Relaxed structures: amorphous SiO2/HfO2 with an oxide layer of 75% Gd and 25% Sc

Each slab has the added oxide between SiO2 below and HfO2 above. Learned potentials melted, quenched and relaxed it. DFT then relaxed only its middle, for up to 12 steps.

A slab (Gd6Hf24O108Sc2Si24), relaxed in r2SCAN:
164
Lattice="10.5 0 0 0 10.5 0 0 0 29" pbc="T T F"
O 8.869 8.301 5.155
O 10.175 5.834 5.276
O 0.759 0.532 5.412
O 6.502 7.397 5.402
O 6.655 10.052 5.405
O 6.299 2.237 5.542
O 0.396 3.266 5.458
O 8.28 4 5.556
O 0.887 8.255 5.717
Si 10.03 7.358 5.843
Si 7.415 8.677 5.799
Si 9.808 4.388 5.951
O 5.803 4.938 5.954
Si 6.811 3.659 6.148
Si 0.844 1.93 6.263
Si 6.358 0.833 6.386
Si 0.954 9.727 6.398
Si 6.037 6.415 6.597
O 2.39 1.992 6.826
O 4.859 0.7 7.102
O 2.43 9.941 7.066
O 4.779 7.23 7.239
O 7.738 0.859 7.285
O 9.678 7.114 7.406
O 7.6 8.695 7.442
O 10.159 9.803 7.42
Si 3.263 0.778 7.537
O 10.222 1.77 7.463
O 9.866 4.404 7.566
O 6.827 3.411 7.745
O 7.197 6.24 7.756
Si 9.21 0.554 7.932
Si 8.287 7.394 8.174
O 2.878 5.903 8.307
O 1.552 3.663 8.598
O 4.265 3.652 8.563
Si 3.914 7.117 8.582
Si 5.821 3.326 9.033
Si 0.048 4.103 8.957
Si 2.919 4.427 8.97
O 3.376 0.862 9.14
O 3.031 8.375 9.119
O 5.849 1.748 9.375
O 9.095 0.541 9.584
O 10.479 5.498 9.77
O 8.687 7.512 9.766
O 9.795 3.043 9.883
O 4.846 6.676 9.862
Si 4.747 0.774 10.05
O 6.221 4.207 10.311
O 5.382 9.839 10.286
O 0.801 7.901 10.414
Si 10.108 6.864 10.483
O 2.749 4.567 10.556
Si 2.307 8.562 10.587
Si 9.159 1.792 10.669
Gd 7.109 8.875 11.134
O 2.066 9.989 11.238
O 7.783 2.158 11.346
O 4.389 1.507 11.453
Si 4.61 6.819 11.497
O 3.224 7.681 11.63
O 10.159 1.623 12.02
O 9.667 6.525 12.011
Si 2.832 4.65 12.136
O 5.989 7.316 12.117
Gd 6.9 3.817 12.275
O 4.233 5.457 12.375
O 1.471 5.322 12.687
O 8.015 9.72 12.737
O 2.934 3.182 12.782
Si 4.163 2.094 12.906
O 9.565 4.164 13.044
Gd 1.521 0.372 13.114
Si 10.443 5.59 13.13
Si 9.76 2.543 13.393
O 5.431 2.817 13.583
O 3.542 1.013 13.935
O 8.375 2.107 14.091
O 0.28 9.433 14.182
O 0.563 2.2 14.262
O 10.435 6.338 14.54
Gd 8.385 10.172 14.729
Hf 0.334 8.054 15.523
Gd 4.006 2.17 15.916
O 6.479 0.17 16.016
O 2.456 3.751 16.171
Sc 0.644 2.206 16.332
Gd 7.737 2.42 16.311
O 2.222 0.883 16.423
O 9.522 0.933 16.407
O 9.23 8.702 16.362
O 9.623 3.685 16.547
O 1.866 8.539 16.642
O 5.686 3.53 16.663
O 4.32 0.914 17.89
Hf 2.399 4.679 17.86
Hf 2.515 9.944 17.853
Hf 5.996 10.181 17.899
O 0.659 5.89 17.992
O 4.112 5.955 17.951
O 7.618 0.955 18.136
O 7.808 5.926 18.07
Sc 9.232 9.991 18.051
O 7.648 3.553 18.259
Hf 9.446 4.574 18.304
O 4.436 8.861 18.319
O 0.674 0.145 18.412
O 1.091 3.153 18.374
Hf 5.808 4.565 18.353
O 7.264 8.83 18.581
O 3.837 3.553 18.682
O 9.659 8.297 19.249
O 2.228 8.413 19.417
Hf 4.004 7.237 19.481
Hf 7.869 7.216 19.533
Hf 0.712 7.139 19.632
Hf 0.562 1.705 19.672
Hf 4.321 1.917 19.682
Hf 7.713 2.131 19.723
O 9.513 3.134 19.767
O 5.93 3.238 19.919
O 5.891 6.263 19.959
O 5.914 0.638 20.051
O 9.322 0.656 20.126
O 2.508 0.963 20.06
O 2.444 5.895 20.066
O 9.478 5.89 20.126
O 0.675 1.883 21.736
O 4.178 1.878 21.735
O 7.683 1.882 21.739
O 0.679 7.134 21.748
O 4.181 7.129 21.745
O 7.686 7.131 21.744
O 0.682 4.606 21.944
O 4.178 4.602 21.933
O 7.683 4.605 21.939
O 0.683 9.854 21.936
O 4.184 9.851 21.93
O 7.687 9.854 21.933
Hf 2.433 0.469 22.215
Hf 5.935 0.469 22.219
Hf 9.434 0.473 22.222
Hf 2.431 5.72 22.231
Hf 5.931 5.72 22.225
Hf 9.433 5.723 22.232
Hf 0.68 3.131 23.326
Hf 4.179 3.131 23.321
Hf 7.681 3.134 23.326
Hf 0.683 8.387 23.331
Hf 4.184 8.385 23.325
Hf 7.685 8.385 23.326
O 2.429 1.838 23.687
O 5.93 1.838 23.692
O 9.431 1.84 23.696
O 5.927 4.28 23.748
O 2.433 7.092 23.702
O 5.936 7.089 23.696
O 9.432 7.093 23.706
O 2.436 9.534 23.749
O 5.934 9.532 23.747
O 2.433 4.28 23.758
O 9.43 4.282 23.758
O 9.434 9.536 23.753

A slab (Gd6Hf24O108Sc2Si24), relaxed in r2SCAN:
164
Lattice="10.5 0 0 0 10.5 0 0 0 29" pbc="T T F"
O 4.819 0.511 5.423
O 2.461 5.691 5.587
O 5.513 8.206 5.575
O 7.657 6.452 5.729
O 1.726 8.403 5.69
O 7.354 10.024 5.691
O 10.147 10.12 5.663
O 2.208 0.648 5.751
O 3.628 3.132 5.777
O 5.112 5.533 5.764
O 10.402 6.494 5.957
Si 5.764 9.775 6.019
Si 3.611 1.467 6.1
Si 3.704 4.766 6.19
Si 6.106 6.777 6.167
Si 1.471 6.856 6.225
Si 1.202 9.896 6.17
Si 8.765 9.824 6.508
Si 8.962 6.721 6.699
O 8.879 8.307 7.104
O 5.441 9.821 7.626
O 8.666 0.412 7.698
O 3.866 1.414 7.7
O 8.414 3.063 7.845
O 3.632 4.993 7.811
O 1.766 6.825 7.834
O 6.324 6.992 7.773
O 1.096 9.805 7.774
O 8.94 5.704 7.979
Si 5.03 0.634 8.517
Si 7.987 1.631 8.495
O 6.371 1.542 8.567
Si 3.048 6.274 8.655
Si 8.961 4.293 8.775
O 4.09 7.516 8.854
O 0.04 3.918 9.136
Si 5.67 7.451 9.183
O 0.179 1.277 9.274
Si 0.731 10.249 9.274
O 10.202 9.119 9.821
O 2.341 2.426 9.94
O 6.031 8.85 9.909
O 4.428 0.65 9.999
Si 0.715 2.663 9.961
O 8.331 1.634 10.1
O 8.08 4.506 10.116
O 2.665 5.772 10.133
O 6.081 6.253 10.233
O 2.003 10.291 10.281
O 8.645 7.011 10.47
Si 2.985 1.06 10.608
Si 7.547 5.849 10.857
Si 9.909 7.928 10.856
O 0.68 7.032 11.237
O 0.335 2.8 11.537
Si 5.811 9.341 11.479
O 6.724 0.167 11.612
Si 7.827 1.331 11.608
Si 2.06 6.228 11.574
O 4.353 9.489 12.065
O 3.071 1.302 12.2
O 9.387 8.637 12.234
O 7.236 2.687 12.289
O 6.417 8.1 12.318
O 1.774 4.825 12.353
O 9.072 0.786 12.511
O 7.375 5.737 12.463
O 3.055 7.082 12.502
Si 0.676 3.727 12.83
O 4.926 4.033 13.01
Gd 5.026 6.327 13.189
Si 9.706 9.971 13.206
O 9.822 4.447 13.313
Sc 7.932 7.553 13.407
Si 6.267 3.207 13.491
O 0.75 10.05 13.473
Gd 2.873 9.737 13.585
Sc 3.503 2.486 13.658
O 1.38 2.958 14.104
O 5.591 1.919 14.24
O 8.764 9.44 14.423
O 7.064 3.985 14.7
O 6.571 7.804 14.93
O 3.11 1.118 14.973
Hf 8.994 4.656 15.031
O 8.873 6.645 15.089
O 4.35 6 15.213
O 9.093 2.531 15.565
O 3.427 9.191 15.715
Gd 7.066 1.743 16.062
Hf 0.5 2.514 16.132
Hf 8.325 8.395 16.131
O 0.105 4.573 16.216
Gd 4.979 7.748 16.485
Gd 3.868 4.507 16.712
Hf 2.949 0.328 16.794
O 0.955 0.546 16.798
O 7.469 10.157 16.826
O 5.256 2.721 17.054
O 2.307 2.856 17.067
O 9.987 8.289 17.28
O 7.129 7.729 17.589
O 2.422 5.984 17.737
O 5.048 9.558 18.003
O 5.078 5.939 18.078
Gd 0.151 6.042 18.094
O 10.39 2.666 18.171
O 7.499 2.263 18.312
O 8.563 5.476 18.278
O 2.327 9.464 18.288
Hf 0.349 9.527 18.616
O 3.543 1.22 18.815
Hf 6.996 9.584 18.752
Hf 5.41 2.536 18.99
Hf 6.919 6.08 19.038
Hf 1.935 2.626 19.071
O 8.944 10.489 19.051
O 3.74 3.832 19.154
Hf 9.062 1.939 19.39
Hf 3.308 5.87 19.438
Hf 3.817 9.628 19.585
O 0.821 0.908 19.731
O 1.188 4.441 19.695
O 0.625 7.85 19.657
O 5.998 0.663 19.753
O 6.267 4.251 19.758
O 3.814 7.726 19.806
O 6.505 7.919 19.831
O 2.334 2.549 21.31
O 7.587 2.55 21.328
O 2.33 6.048 21.309
O 7.582 6.053 21.327
O 2.336 9.562 21.311
O 7.591 9.559 21.328
O 10.305 2.55 21.514
O 5.061 2.552 21.52
O 10.302 6.049 21.51
O 5.056 6.053 21.514
O 5.062 9.555 21.519
O 10.308 9.551 21.515
Hf 0.922 0.802 21.796
Hf 6.176 0.803 21.813
Hf 0.918 4.3 21.793
Hf 6.172 4.302 21.81
Hf 0.917 7.8 21.792
Hf 6.171 7.803 21.811
Hf 8.839 2.547 22.91
Hf 3.581 2.551 22.901
Hf 8.836 6.048 22.91
Hf 3.58 6.051 22.898
Hf 8.841 9.55 22.911
Hf 3.584 9.555 22.899
O 2.291 0.806 23.271
O 4.731 0.802 23.333
O 7.545 0.802 23.289
O 9.988 0.799 23.331
O 2.287 4.303 23.267
O 4.727 4.304 23.328
O 7.541 4.301 23.284
O 9.984 4.298 23.328
O 2.288 7.804 23.261
O 4.727 7.802 23.329
O 7.542 7.802 23.284
O 9.984 7.796 23.326

A slab (Gd6Hf24O108Sc2Si24), relaxed in r2SCAN:
164
Lattice="10.5 0 0 0 10.5 0 0 0 29" pbc="T T F"
O 3.032 5.545 5.318
O 3.666 2.724 5.395
O 1.016 7.548 5.352
O 10.329 9.98 5.543
O 8.821 7.913 5.619
O 6.169 8.656 5.743
O 4.324 0.111 5.779
O 1.853 0.997 5.926
O 9.912 2.078 6.039
O 6.963 6.157 5.983
Si 2.386 6.914 6
O 3.54 8.05 5.981
Si 10.304 8.427 6.021
Si 3.625 4.202 6.084
Si 3.38 1.358 6.246
Si 7.364 7.682 6.286
Si 4.714 9.126 6.324
Si 0.332 0.782 6.362
O 7.902 3.769 6.471
O 5.187 4.408 6.452
O 10.488 4.592 6.763
Si 6.7 4.818 6.829
Si 9.413 3.357 6.907
O 2.556 3.998 7.308
O 1.871 6.428 7.484
Si 1.29 4.928 7.719
O 10.494 8.426 7.651
O 3.558 1.579 7.853
O 7.48 7.823 7.886
O 4.841 9.188 7.925
O 0.295 0.471 7.965
O 6.757 5.049 8.44
O 9.469 2.91 8.467
Si 10.331 9.633 8.741
O 4.723 3.605 9.067
Si 4.289 2.033 9.203
O 0.85 4.569 9.207
O 8.729 9.657 9.157
O 5.409 0.843 9.42
Si 7.692 8.415 9.364
Si 5.017 9.762 9.404
Si 10.373 3.389 9.737
Si 5.919 4.535 9.728
O 6.266 8.93 10.059
O 3.617 9.446 10.171
O 0.516 9.661 10.213
O 3.374 1.828 10.519
O 0.43 2.095 10.468
O 8.237 7.423 10.503
O 6.882 3.61 10.709
O 5.454 5.721 10.663
O 9.476 4.2 10.836
O 1.625 7.474 10.877
O 2.392 4.138 11.227
Si 2.855 8.454 11.199
Sc 0.866 0.65 11.622
Si 8.2 3.725 11.64
Si 3.042 2.817 11.767
Gd 9.852 8.189 11.823
O 3.962 7.584 12.004
Gd 6.156 7.037 12.176
O 8.213 2.296 12.389
Gd 2.198 5.88 12.368
O 2.235 9.392 12.492
O 9.649 0.052 12.683
O 2.097 1.857 12.747
O 4.298 3.181 12.761
O 7.975 4.744 12.924
O 0.069 6.57 13.13
O 8.138 7.605 13.22
O 6.982 0.382 13.377
Si 8.54 1.027 13.407
Gd 6.186 3.375 13.831
Si 2.957 8.859 13.927
O 4.505 9.485 13.902
O 1.863 4.505 14.098
O 5.661 5.678 14.051
Hf 8.949 6.088 14.179
O 2.695 7.278 14.293
Si 5.686 0.059 14.357
Gd 2.918 2.648 14.682
O 5.036 1.479 14.76
O 8.983 1.733 14.797
O 2.062 9.654 15.069
O 6.465 9.735 15.529
O 10.278 5.296 15.644
Hf 1.81 5.727 15.651
O 3.659 4.685 15.891
O 7.761 6.626 15.851
O 6.469 3.88 15.973
Hf 5.523 5.666 16.037
O 10.231 8.552 16.117
Si 1.263 8.958 16.345
O 1.719 2.706 16.512
Gd 9.946 2.878 16.555
O 2.096 7.612 16.802
Si 6.664 10.228 17.03
Hf 8.724 7.653 17.248
O 7.162 1.252 17.3
O 4.88 7.091 17.495
O 1.675 9.914 17.609
O 1.735 5.093 17.656
O 7.983 9.485 17.68
O 5.204 9.951 17.742
O 8.442 3.946 17.934
O 5.051 4.619 17.915
Hf 3.04 3.478 17.978
O 4.656 2.176 18.146
Hf 6.537 3.183 18.055
Sc 3.529 8.591 18.061
O 9.999 1.454 18.358
O 7.444 6.84 18.578
O 10.074 6.82 18.558
Hf 1.231 0.553 19.235
O 2.146 2.245 19.167
Hf 8.401 0.51 19.29
Hf 8.548 5.397 19.343
Hf 4.868 5.997 19.302
Hf 1.338 6.051 19.318
Hf 5.114 0.671 19.421
O 3.117 7.213 19.445
O 6.867 1.934 19.645
O 3.245 4.698 19.747
O 3.291 10.084 19.699
O 6.645 4.646 19.814
O 10.392 4.678 19.882
O 6.691 9.925 19.873
O 10.1 9.93 19.869
O 1.458 0.592 21.449
O 4.965 0.594 21.444
O 1.454 5.839 21.449
O 4.963 5.839 21.445
O 8.46 5.838 21.449
O 8.468 0.588 21.453
O 1.458 3.315 21.638
O 4.961 3.317 21.638
O 8.459 3.31 21.638
O 1.462 8.567 21.64
O 4.966 8.569 21.629
O 8.468 8.564 21.64
Hf 3.209 4.435 21.931
Hf 6.712 4.435 21.932
Hf 10.207 4.434 21.931
Hf 3.215 9.686 21.927
Hf 6.719 9.687 21.927
Hf 10.215 9.687 21.938
Hf 8.461 1.85 23.033
Hf 1.46 1.85 23.03
Hf 4.962 1.852 23.027
Hf 1.459 7.101 23.029
Hf 4.962 7.104 23.022
Hf 8.461 7.099 23.031
O 3.217 0.562 23.395
O 6.713 0.563 23.396
O 10.216 0.561 23.41
O 3.21 5.814 23.395
O 6.712 5.813 23.401
O 10.209 5.81 23.401
O 3.21 3.003 23.458
O 6.71 3.004 23.462
O 10.209 3.002 23.458
O 3.215 8.253 23.452
O 6.71 8.254 23.453
O 10.212 8.252 23.465

A slab (Gd6Hf24O108Sc2Si24), relaxed in r2SCAN:
164
Lattice="10.5 0 0 0 10.5 0 0 0 29" pbc="T T F"
O 9.397 2.346 5.221
O 8.346 4.826 5.228
O 0.727 4.237 5.254
Si 9.644 3.925 5.623
O 1.41 1.772 5.691
O 10.32 10.194 5.712
O 6.551 6.678 5.834
O 3.377 3.662 5.898
Si 10.37 1.303 6.007
Si 1.814 3.294 6.101
O 2.364 9.515 6.216
Si 7.235 5.285 6.344
O 4.699 8.564 6.44
O 6.019 4.172 6.489
Si 0.819 9.331 6.666
O 4.219 6.012 6.759
Si 5.361 7.169 6.826
Si 4.443 4.417 6.882
O 0.429 7.787 6.995
O 9.6 4.135 7.209
Si 3.451 9.07 7.344
O 9.992 1.498 7.588
O 1.483 3.366 7.699
O 7.773 5.666 7.854
O 2.749 7.837 8.181
O 0.869 9.965 8.166
Si 0.24 4.218 8.328
Si 1.226 7.245 8.343
O 4.053 10.207 8.347
O 4.112 3.984 8.407
O 0.948 5.666 8.44
O 5.928 7.349 8.354
Si 10.428 0.563 8.842
Si 7.043 6.436 9.095
O 9.001 10.382 9.263
O 6.364 0.262 9.551
Si 4.752 0.25 9.675
Si 3.835 3.305 9.809
O 10.308 3.898 9.839
O 4.102 1.727 9.851
O 0.851 7.702 9.885
O 6.401 5.329 10.089
O 7.888 7.401 10.056
O 0.59 1.14 10.179
Si 7.815 0.191 10.31
O 2.372 3.693 10.278
O 8.179 1.635 10.982
Si 0.98 4.106 10.973
O 4.226 9.982 10.977
O 4.735 3.725 11.101
Si 1.421 7.254 11.358
O 3.018 7.624 11.41
Si 5.97 4.712 11.5
O 1.088 5.621 11.508
O 5.685 7.994 11.504
Si 7.324 8 11.501
O 7.795 9.558 11.469
Si 0.833 1.3 11.794
Si 4.232 8.613 11.854
O 0.757 2.939 12.061
O 2.24 0.713 12.219
O 7.142 3.817 12.186
Si 7.44 2.167 12.325
O 6.062 1.388 12.454
O 5.421 5.685 12.644
O 0.622 7.881 12.606
Gd 4.012 1.845 12.742
O 7.874 7.123 12.702
O 10.283 0.785 12.912
O 4.063 9.077 13.403
O 8.271 2.222 13.702
Gd 9.635 6.47 13.826
O 3.047 5.909 13.874
O 4.539 3.696 14.039
O 10.413 4.375 14.014
Si 4.53 5.365 13.982
Gd 0.404 9.546 14.206
Hf 10.237 2.389 14.558
O 4.206 0.906 14.78
O 1.864 2.733 14.855
Gd 7.098 3.831 14.933
Sc 1.742 4.761 14.86
O 9.234 8.351 14.919
Si 3.949 9.774 14.888
O 5.424 5.89 15.255
O 8.211 5.729 15.488
O 2.415 9.636 15.484
O 0.224 0.699 15.634
Gd 7.117 7.842 15.733
O 5.129 9.206 15.841
Sc 3.72 2.725 15.861
O 8.997 3.184 15.95
O 0.716 5.909 16.05
O 5.629 3.484 16.493
O 3.102 4.522 16.645
Hf 9.323 4.933 17.045
Hf 1.568 0.092 17.254
Hf 5.062 5.338 17.37
O 7.472 9.195 17.495
O 3.286 1.64 17.552
O 6.586 6.679 17.599
Gd 5.251 0.111 17.748
O 0.414 3.896 17.688
O 7.155 1.334 17.903
Hf 1.713 5.598 17.95
O 3.542 6.638 17.864
O 0.149 9.29 17.883
O 0.07 1.268 18.053
O 10.309 6.358 18.207
Hf 8.831 0.157 18.253
O 2.979 9.553 18.259
O 8.154 4.173 18.471
O 5.145 4.039 18.958
Hf 6.954 2.814 19.248
Hf 0.245 2.752 19.319
Hf 6.987 7.933 19.255
O 5.383 9.209 19.308
Hf 3.529 2.774 19.355
O 2.08 4.186 19.401
Hf 10.286 7.941 19.377
Hf 3.681 8.017 19.354
O 1.745 7.118 19.706
O 8.732 9.381 19.697
O 1.831 1.616 19.849
O 5.205 1.592 19.759
O 8.807 1.756 19.787
O 5.3 6.803 19.869
O 8.625 6.868 19.886
O 0.008 2.795 21.44
O 3.514 2.791 21.438
O 7.014 2.793 21.439
O 0.007 8.046 21.453
O 3.513 8.043 21.45
O 7.015 8.045 21.452
O 0.015 0.267 21.639
O 3.515 0.264 21.636
O 7.016 0.265 21.639
O 0.016 5.52 21.646
O 3.516 5.518 21.642
O 7.018 5.518 21.644
Hf 1.765 1.38 21.921
Hf 5.267 1.379 21.922
Hf 8.765 1.383 21.924
Hf 1.766 6.633 21.936
Hf 5.268 6.631 21.935
Hf 8.765 6.636 21.939
Hf 0.016 4.044 23.027
Hf 3.516 4.042 23.024
Hf 7.017 4.042 23.027
Hf 0.014 9.299 23.034
Hf 3.516 9.298 23.031
Hf 7.016 9.297 23.033
O 1.765 2.75 23.392
O 5.266 2.749 23.393
O 8.764 2.75 23.399
O 1.763 8.003 23.406
O 5.265 8.002 23.407
O 8.763 8.004 23.414
O 1.769 5.19 23.458
O 5.266 5.189 23.457
O 8.767 5.191 23.459
O 1.767 10.445 23.452
O 5.264 10.445 23.453
O 8.766 10.447 23.455

A slab (Gd6Hf24O108Sc2Si24), relaxed in r2SCAN:
164
Lattice="10.5 0 0 0 10.5 0 0 0 29" pbc="T T F"
O 9.19 0.723 5.102
O 6.332 1.3 5.081
O 3.861 0.31 5.245
O 1.359 10.039 5.328
O 3.289 8.157 5.508
O 3.444 5.372 5.661
Si 7.74 1.018 5.856
Si 4.929 1.329 5.935
Si 2.856 9.693 5.891
Si 10.483 0.13 5.973
O 4.402 2.863 6.015
Si 3.821 6.833 6.287
O 5.456 6.79 6.304
Si 3.469 4.04 6.61
O 7.414 4.981 6.574
O 7.447 10.14 6.637
O 1.947 3.514 6.66
O 8.003 7.577 6.67
O 0.426 1.409 6.843
O 7.867 2.301 6.842
O 9.841 3.925 6.808
O 9.927 9.384 6.846
Si 6.879 6.454 6.999
Si 0.567 2.962 7.234
Si 8.284 3.799 7.27
Si 8.409 9.022 7.275
O 5.157 0.792 7.468
O 3.045 9.826 7.521
O 3.082 6.84 7.766
O 3.98 4.497 8.115
O 5.314 8.679 8.289
Si 4.472 10.071 8.294
O 6.716 6.516 8.618
O 0.556 2.949 8.852
O 8.104 3.951 8.862
O 8.279 9.181 8.867
Si 3.452 5.808 8.984
Si 5.746 7.55 9.386
O 4.523 10.481 9.835
O 4.561 6.581 9.902
O 2.46 1.396 9.987
Si 0.982 2.016 10.115
O 2.3 5.503 10.107
O 10.404 0.797 10.291
Si 7.842 3.56 10.41
O 9.054 7.363 10.375
Si 8.118 8.678 10.367
O 8.082 1.955 10.47
O 6.577 8.18 10.629
Si 3.682 0.847 10.911
O 8.896 4.598 11.111
Si 9.063 0.914 11.212
O 6.445 3.763 11.207
O 2.349 7.875 11.261
Si 9.2 6.167 11.442
Si 1.851 6.338 11.447
O 8.431 9.914 11.375
O 0.957 2.824 11.53
O 4.485 2.053 11.573
O 0.285 6.129 11.754
O 3.284 10.254 12.034
Si 5.558 2.989 12.425
Si 3.239 8.689 12.401
O 9.405 1.621 12.636
O 8.306 6.541 12.721
O 4.634 8.037 12.765
Si 0.449 2.119 12.936
O 4.706 4.252 13.031
O 2.422 5.928 12.953
Gd 6.041 6.189 13.252
O 1.23 0.811 13.377
O 6.281 2.047 13.523
O 2.219 8.51 13.76
O 0.577 3.342 14.018
O 7.238 4.487 14.062
Gd 9.32 5.012 14.245
Si 2.122 6.937 14.273
Gd 3.045 4.066 14.633
Gd 6.545 10.135 14.737
O 0.678 6.606 14.866
O 6.135 7.466 15.04
Sc 1.669 10.428 15.081
O 3.335 6.536 15.254
O 2.41 1.932 15.531
O 8.439 10.019 15.478
Hf 6.887 3.238 15.644
O 3.697 10.096 15.599
O 8.989 3.235 15.716
O 4.739 3.459 15.846
O 6.036 1.264 16.016
O 8.894 6.227 15.969
Sc 4.338 8.224 16.133
O 0.171 0.787 16.235
Hf 0.382 2.731 16.16
O 1.692 4.347 16.388
Hf 4.136 1.575 16.525
O 6.663 5.089 16.489
O 0.819 8.891 16.673
Hf 7.143 7.016 16.783
Hf 10.47 7.077 16.828
O 6.119 9.056 16.838
Hf 9.241 10.075 17.281
O 8.862 8.114 17.619
O 6.947 2.909 17.863
O 3.744 8.311 18.002
O 0.492 2.93 18.134
O 3.609 2.934 18.099
O 4.078 0.407 18.203
Gd 5.385 4.532 18.203
O 0.751 6.082 18.282
O 5.899 6.731 18.329
Hf 1.905 4.473 18.432
O 7.681 0.237 18.525
Gd 1.982 9.638 18.612
Hf 5.819 9.829 18.705
O 10.41 0.178 18.88
O 3.493 5.528 19.04
Hf 7.275 2.085 19.629
Hf 4.011 7.31 19.749
Hf 0.431 1.861 19.843
Hf 3.888 1.863 19.832
O 2.208 0.81 19.99
O 5.673 0.846 20.018
O 9.109 2.751 20.18
O 2.044 3.336 20.203
O 5.629 3.339 20.177
O 2.364 8.334 20.229
O 5.52 8.607 20.207
O 0.405 2.015 21.886
O 3.902 2.016 21.888
O 7.404 2.015 21.887
O 0.406 7.266 21.89
O 3.903 7.265 21.891
O 7.401 7.267 21.891
O 0.403 4.537 22.079
O 3.903 4.538 22.083
O 7.404 4.538 22.081
O 0.403 9.787 22.081
O 3.906 9.79 22.08
O 7.402 9.787 22.084
Hf 2.152 3.419 22.372
Hf 5.653 3.42 22.372
Hf 9.153 3.419 22.371
Hf 2.154 8.67 22.374
Hf 5.652 8.668 22.377
Hf 9.153 8.669 22.375
Hf 0.404 0.754 23.468
Hf 3.905 0.754 23.469
Hf 7.404 0.753 23.47
Hf 0.404 6.003 23.469
Hf 3.902 6.003 23.472
Hf 7.403 6.003 23.47
O 2.152 2.043 23.844
O 5.654 2.038 23.839
O 9.153 2.039 23.84
O 2.153 7.294 23.847
O 5.65 7.289 23.846
O 9.153 7.29 23.844
O 5.654 4.848 23.901
O 9.154 4.85 23.899
O 2.151 4.852 23.898
O 2.155 10.104 23.897
O 5.652 10.098 23.906
O 9.154 10.1 23.902

A slab (Gd6Hf24O108Sc2Si24), relaxed in r2SCAN:
164
Lattice="10.5 0 0 0 10.5 0 0 0 29" pbc="T T F"
O 3.067 4.83 5.165
O 4.667 7.1 5.233
O 5.625 4.54 5.285
O 2.52 8.545 5.36
O 5.421 1.825 5.546
O 1.335 2.779 5.575
O 0.708 10.421 5.618
Si 4.436 5.567 5.679
O 0.04 7.7 5.695
O 4.965 9.688 5.678
O 9.241 5.176 5.806
O 7.597 3.036 6.044
Si 4.02 8.399 5.97
O 3.071 0.876 6.066
Si 1.106 8.886 6.078
Si 1.522 1.25 6.181
Si 5.995 3.208 6.15
Si 2.011 4.146 6.207
Si 4.64 0.647 6.312
Si 10.241 6.297 6.473
O 1.077 5.396 6.661
Si 8.636 4.002 6.775
O 4.352 5.691 7.3
O 9.753 3.099 7.516
O 2.792 3.655 7.56
O 3.855 8.33 7.599
O 1.115 1.322 7.726
O 5.402 3.393 7.674
O 1.316 8.785 7.704
O 5.012 0.699 7.896
O 7.817 4.798 7.931
O 9.558 6.74 7.892
Si 4.153 4.334 8.159
Si 10.461 2.067 8.534
Si 2.661 8.774 8.622
Si 8.626 5.834 8.861
O 9.535 0.891 9.221
Si 4.336 0.659 9.339
O 3.183 10.034 9.444
O 3.463 1.995 9.576
O 4.026 4.509 9.745
O 2.425 7.603 9.683
O 0.564 2.969 9.759
O 7.723 6.848 9.765
O 9.516 5.019 9.921
O 5.554 0.612 10.408
O 7.983 9.441 10.356
Si 9.196 0.025 10.556
Si 3.648 3.177 10.631
Si 0.292 4.321 10.616
O 1.502 5.396 10.617
Si 2.181 6.806 11.028
Si 7.676 7.944 10.974
O 10.453 9.665 11.17
O 4.993 2.905 11.535
O 8.866 1.099 11.73
O 2.525 3.33 11.748
O 6.215 7.815 11.696
O 3.599 6.652 11.847
Si 5.292 1.308 11.872
O 1.119 7.491 12.028
O 10.319 4.021 12.149
O 8.904 7.751 12.08
Si 10.373 8.48 12.308
O 4.035 0.521 12.449
Si 5.06 7.126 12.658
O 6.552 1.396 12.844
Si 8.105 1.226 13.15
Gd 3.673 4.516 13.223
O 5.486 5.683 13.212
Si 10.164 3.463 13.622
O 8.735 2.642 13.803
O 0.086 8.971 13.839
Gd 2.738 1.158 13.948
O 4.584 8.104 13.851
O 8.277 0.083 14.22
O 0.983 2.655 14.169
O 4.175 2.685 14.318
O 10.043 4.531 14.872
O 2.776 4.789 15.284
O 2.835 9.989 15.402
Sc 1.127 8.841 15.575
Gd 8.477 9.03 15.624
Sc 4.344 8.589 15.721
Gd 8.14 3.573 15.994
Hf 1.245 3.804 15.96
O 10.042 7.36 16.058
O 6.475 2.017 16.152
Gd 4.699 3.643 16.168
O 6.469 4.923 16.211
O 6.474 8.251 16.159
O 2.546 7.539 16.363
O 10.299 10.111 16.541
O 2.588 2.485 16.775
O 10.156 2.57 16.76
Gd 6.48 6.624 17.638
O 8.624 5.038 17.8
O 1.177 5.081 17.759
Hf 10.022 6.551 17.772
O 8.043 10.382 17.809
O 4.668 0.039 17.892
Hf 9.909 1.016 17.9
Hf 6.442 1.18 17.872
O 4.301 5.274 17.927
O 4.57 7.867 17.871
Hf 2.879 6.797 18.159
O 1.353 0.484 18.343
Hf 3.155 1.389 18.324
O 7.897 2.446 18.448
O 4.998 2.599 18.405
O 8.548 7.721 18.383
O 0.907 7.753 18.607
O 10.198 2.768 19.494
Hf 8.432 4.024 19.509
Hf 4.752 9.161 19.491
Hf 7.998 9.238 19.548
O 2.802 2.9 19.603
Hf 1.155 4.082 19.6
Hf 4.546 4.189 19.555
Hf 1.369 9.409 19.613
O 3.01 8.148 19.743
O 6.387 8.05 19.72
O 6.492 4.897 19.875
O 9.902 10.215 19.897
O 6.445 0.134 19.958
O 2.878 5.417 20.038
O 10.017 5.365 20.027
O 3.099 0.118 20.059
O 4.719 4.149 21.662
O 8.219 4.15 21.66
O 1.222 4.151 21.661
O 1.221 9.401 21.659
O 4.719 9.399 21.66
O 8.221 9.4 21.658
O 1.222 1.428 21.854
O 4.721 1.427 21.855
O 8.22 1.427 21.853
O 1.221 6.677 21.855
O 4.721 6.676 21.857
O 8.222 6.676 21.853
Hf 2.97 0.314 22.144
Hf 6.47 0.314 22.143
Hf 9.971 0.314 22.142
Hf 2.97 5.563 22.146
Hf 6.471 5.563 22.145
Hf 9.971 5.563 22.145
Hf 1.222 2.899 23.244
Hf 4.721 2.898 23.245
Hf 8.221 2.899 23.244
Hf 4.722 8.149 23.245
Hf 8.222 8.149 23.241
Hf 1.221 8.15 23.244
O 2.968 4.194 23.621
O 6.47 4.195 23.62
O 9.97 4.192 23.617
O 2.969 9.444 23.618
O 6.471 9.445 23.617
O 9.969 9.443 23.615
O 2.972 1.752 23.668
O 6.471 1.753 23.668
O 9.97 1.752 23.667
O 2.971 7.003 23.67
O 6.472 7.004 23.668
O 9.971 7.002 23.669
